Relaxed surfaces of MnCr2O4 (Fd-3m)

Miller indices refer to the conventional cell with roughly a = 8.4 Å. A slab's termination, or an adsorbate's site, needn't be the most stable one. Unless it was free, the lattice is the bulk crystal's, which may come from another functional.

A (100) slab with H added as an adsorbate (16 Cr, 1 H, 8 Mn and 32 O atoms, net moment 9 μB), relaxed in RPBE with the first 29 atoms held:
57
Lattice="8.5442 0 0 0 8.5442 0 0 0 22.8242" pbc="T T F"
O 2.162 0.093 6.796
O 8.382 6.327 6.796
O 4.021 1.952 6.866
O 6.524 4.468 6.866
Cr 4.18 0.045 7.07
Mn 8.472 0.019 7.085
Cr 2.111 2.115 7.051
O 0.085 2.225 7.059
O 1.915 4.194 7.059
Cr 8.434 4.304 7.051
Mn 2.073 6.4 7.084
Cr 6.365 6.374 7.07
O 4.288 6.563 7.088
O 6.257 8.4 7.088
Mn 5.272 3.21 7.814
O 1.94 2.249 8.97
O 0.06 4.17 8.97
O 6.224 6.55 8.989
O 4.321 8.413 8.989
Cr 6.331 0.039 9.11
Cr 8.453 2.161 9.09
Cr 2.092 4.259 9.09
Cr 4.214 6.381 9.11
O 8.322 0.175 9.174
O 6.442 2.058 9.189
O 4.103 4.362 9.189
O 2.222 6.244 9.174
Mn 3.136 1.058 10.149
Mn 7.408 5.362 10.149
O 6.486 0.165 11.129
O 8.376 2.05 11.114
O 2.177 4.361 11.114
O 4.061 6.252 11.129
Cr 8.505 0.036 11.172
Cr 6.344 2.152 11.212
Cr 4.183 4.24 11.193
Cr 2.067 6.402 11.192
O 4.333 2.246 11.293
O 6.215 4.163 11.326
O 0.056 6.547 11.31
O 1.953 8.413 11.276
Mn 1.029 3.182 12.473
Mn 6.491 0.041 13.196
Cr 6.409 4.297 13.245
Mn 4.193 6.261 13.193
Cr 8.461 6.352 13.229
O 1.992 6.566 13.223
O 0.007 8.393 13.222
Cr 1.994 0.063 13.338
O 6.19 2.222 13.251
O 4.367 4.204 13.253
Cr 4.148 2.219 13.362
O 8.311 4.452 13.429
O 2.24 1.967 13.541
O 6.44 6.321 13.507
O 4.181 0.031 13.862
H 4.199 0.012 14.835

A (100) slab with H added as an adsorbate (16 Cr, 1 H, 8 Mn and 32 O atoms, net moment 9 μB), relaxed in RPBE with the first 29 atoms held:
57
Lattice="8.5442 0 0 0 8.5442 0 0 0 22.8242" pbc="T T F"
O 2.162 0.093 6.796
O 8.382 6.327 6.796
O 4.021 1.952 6.866
O 6.524 4.468 6.866
Cr 4.18 0.045 7.07
Mn 8.472 0.019 7.085
Cr 2.111 2.115 7.051
O 0.085 2.225 7.059
O 1.915 4.194 7.059
Cr 8.434 4.304 7.051
Mn 2.073 6.4 7.084
Cr 6.365 6.374 7.07
O 4.288 6.563 7.088
O 6.257 8.4 7.088
Mn 5.272 3.21 7.814
O 1.94 2.249 8.97
O 0.06 4.17 8.97
O 6.224 6.55 8.989
O 4.321 8.413 8.989
Cr 6.331 0.039 9.11
Cr 8.453 2.161 9.09
Cr 2.092 4.259 9.09
Cr 4.214 6.381 9.11
O 8.322 0.175 9.174
O 6.442 2.058 9.189
O 4.103 4.362 9.189
O 2.222 6.244 9.174
Mn 3.136 1.058 10.149
Mn 7.408 5.362 10.149
O 8.362 2.043 11.123
O 2.174 4.388 11.104
O 4.082 6.299 11.109
Cr 2.081 6.426 11.15
Cr 8.523 0.019 11.177
O 6.456 0.143 11.151
Cr 6.342 2.16 11.196
Cr 4.179 4.288 11.227
O 1.935 8.396 11.19
O 4.336 2.271 11.322
O 6.213 4.165 11.315
O 0.069 6.544 11.309
Mn 1.027 3.231 12.438
Mn 5.178 7.488 12.417
Cr 4.101 2.184 13.249
O 4.307 4.194 13.203
Cr 6.29 4.37 13.239
Cr 8.404 6.302 13.22
O 1.987 6.483 13.242
O 6.174 2.344 13.306
O 0.131 8.342 13.279
O 8.268 4.429 13.418
O 6.504 6.29 13.397
Cr 2.161 0.069 13.478
O 4.124 0.242 13.485
O 2.226 2.025 13.489
H 2.6 5.814 13.607
Mn 7.247 0.887 13.796

A (100) slab with H added as an adsorbate (16 Cr, 1 H, 8 Mn and 32 O atoms, net moment 7 μB), relaxed in RPBE with the first 29 atoms held:
57
Lattice="8.5442 0 0 0 8.5442 0 0 0 22.8242" pbc="T T F"
O 2.162 0.093 6.796
O 8.382 6.327 6.796
O 4.021 1.952 6.866
O 6.524 4.468 6.866
Cr 4.18 0.045 7.07
Mn 8.472 0.019 7.085
Cr 2.111 2.115 7.051
O 0.085 2.225 7.059
O 1.915 4.194 7.059
Cr 8.434 4.304 7.051
Mn 2.073 6.4 7.084
Cr 6.365 6.374 7.07
O 4.288 6.563 7.088
O 6.257 8.4 7.088
Mn 5.272 3.21 7.814
O 1.94 2.249 8.97
O 0.06 4.17 8.97
O 6.224 6.55 8.989
O 4.321 8.413 8.989
Cr 6.331 0.039 9.11
Cr 8.453 2.161 9.09
Cr 2.092 4.259 9.09
Cr 4.214 6.381 9.11
O 8.322 0.175 9.174
O 6.442 2.058 9.189
O 4.103 4.362 9.189
O 2.222 6.244 9.174
Mn 3.136 1.058 10.149
Mn 7.408 5.362 10.149
O 6.505 0.185 11.126
O 8.376 2.069 11.106
O 2.172 4.366 11.107
O 4.054 6.25 11.123
Cr 8.528 0.044 11.192
Cr 6.367 2.16 11.204
Cr 4.176 4.266 11.211
Cr 2.06 6.424 11.177
O 1.946 8.396 11.233
O 4.333 2.256 11.316
O 6.21 4.173 11.324
O 0.045 6.553 11.307
Mn 0.995 3.224 12.444
Mn 6.373 0.024 13.226
Cr 4.174 2.074 13.213
O 6.175 2.235 13.245
O 4.356 4.189 13.233
Cr 6.38 4.31 13.239
Mn 4.219 6.431 13.208
Cr 8.46 6.385 13.223
O 1.97 6.604 13.167
O 0.005 8.404 13.198
O 2.274 1.889 13.341
O 8.3 4.471 13.399
Cr 2.073 0.035 13.481
O 4.166 0.102 13.488
O 6.445 6.317 13.496
H 1.968 8.379 15.086

A (100) slab with H added as an adsorbate (16 Cr, 1 H, 8 Mn and 32 O atoms, net moment 9 μB), relaxed in RPBE with the first 29 atoms held:
57
Lattice="8.5442 0 0 0 8.5442 0 0 0 22.8242" pbc="T T F"
O 2.162 0.093 6.796
O 8.382 6.327 6.796
O 4.021 1.952 6.866
O 6.524 4.468 6.866
Cr 4.18 0.045 7.07
Mn 8.472 0.019 7.085
Cr 2.111 2.115 7.051
O 0.085 2.225 7.059
O 1.915 4.194 7.059
Cr 8.434 4.304 7.051
Mn 2.073 6.4 7.084
Cr 6.365 6.374 7.07
O 4.288 6.563 7.088
O 6.257 8.4 7.088
Mn 5.272 3.21 7.814
O 1.94 2.249 8.97
O 0.06 4.17 8.97
O 6.224 6.55 8.989
O 4.321 8.413 8.989
Cr 6.331 0.039 9.11
Cr 8.453 2.161 9.09
Cr 2.092 4.259 9.09
Cr 4.214 6.381 9.11
O 8.322 0.175 9.174
O 6.442 2.058 9.189
O 4.103 4.362 9.189
O 2.222 6.244 9.174
Mn 3.136 1.058 10.149
Mn 7.408 5.362 10.149
O 8.375 2.057 11.105
O 2.172 4.364 11.103
O 4.054 6.247 11.121
Cr 8.489 0.034 11.171
O 6.5 0.179 11.184
Cr 6.361 2.163 11.192
Cr 4.181 4.26 11.218
Cr 2.061 6.381 11.197
O 4.337 2.245 11.317
O 6.217 4.163 11.314
O 0.045 6.554 11.299
O 1.945 8.417 11.297
Mn 1.022 3.231 12.471
Mn 4.406 6.609 13.146
Cr 2.105 0.037 13.218
Cr 4.147 2.113 13.238
O 6.191 2.22 13.223
O 4.368 4.161 13.22
Cr 6.375 4.316 13.235
Cr 8.451 6.358 13.219
O 1.954 6.573 13.192
O 0.011 8.402 13.195
Mn 6.643 0.312 13.319
O 2.248 1.961 13.408
O 8.303 4.463 13.409
O 4.05 0.104 13.465
O 6.447 6.267 13.463
H 6.648 0.308 14.898

A (100) slab (16 Cr, 8 Mn and 32 O atoms, net moment 8 μB), relaxed in RPBE with the first 29 atoms held:
56
Lattice="8.5442 0 0 0 8.5442 0 0 0 22.8242" pbc="T T F"
O 2.162 0.093 6.796
O 8.382 6.327 6.796
O 4.021 1.952 6.866
O 6.524 4.468 6.866
Cr 4.18 0.045 7.07
Mn 8.472 0.019 7.085
Cr 2.111 2.115 7.051
O 0.085 2.225 7.059
O 1.915 4.194 7.059
Cr 8.434 4.304 7.051
Mn 2.073 6.4 7.084
Cr 6.365 6.374 7.07
O 4.288 6.563 7.088
O 6.257 8.4 7.088
Mn 5.272 3.21 7.814
O 1.94 2.249 8.97
O 0.06 4.17 8.97
O 6.224 6.55 8.989
O 4.321 8.413 8.989
Cr 6.331 0.039 9.11
Cr 8.453 2.161 9.09
Cr 2.092 4.259 9.09
Cr 4.214 6.381 9.11
O 8.322 0.175 9.174
O 6.442 2.058 9.189
O 4.103 4.362 9.189
O 2.222 6.244 9.174
Mn 3.136 1.058 10.149
Mn 7.408 5.362 10.149
O 6.495 0.175 11.124
O 8.376 2.058 11.109
O 2.17 4.362 11.109
O 4.05 6.244 11.124
Cr 8.487 0.04 11.188
Cr 6.365 2.161 11.208
Cr 4.181 4.258 11.208
Cr 2.058 6.381 11.188
O 4.333 2.249 11.327
O 6.213 4.171 11.327
O 0.049 6.551 11.309
O 1.953 8.413 11.309
Mn 1.001 3.21 12.484
Cr 2.093 0.045 13.228
Mn 6.344 0.019 13.213
Cr 4.164 2.114 13.247
O 6.189 2.226 13.239
O 4.358 4.193 13.239
Cr 6.383 4.304 13.246
Mn 4.196 6.396 13.214
Cr 8.451 6.376 13.228
O 1.984 6.564 13.21
O 0.017 8.401 13.21
O 2.253 1.952 13.429
O 8.294 4.469 13.429
O 4.112 0.092 13.503
O 6.434 6.328 13.502
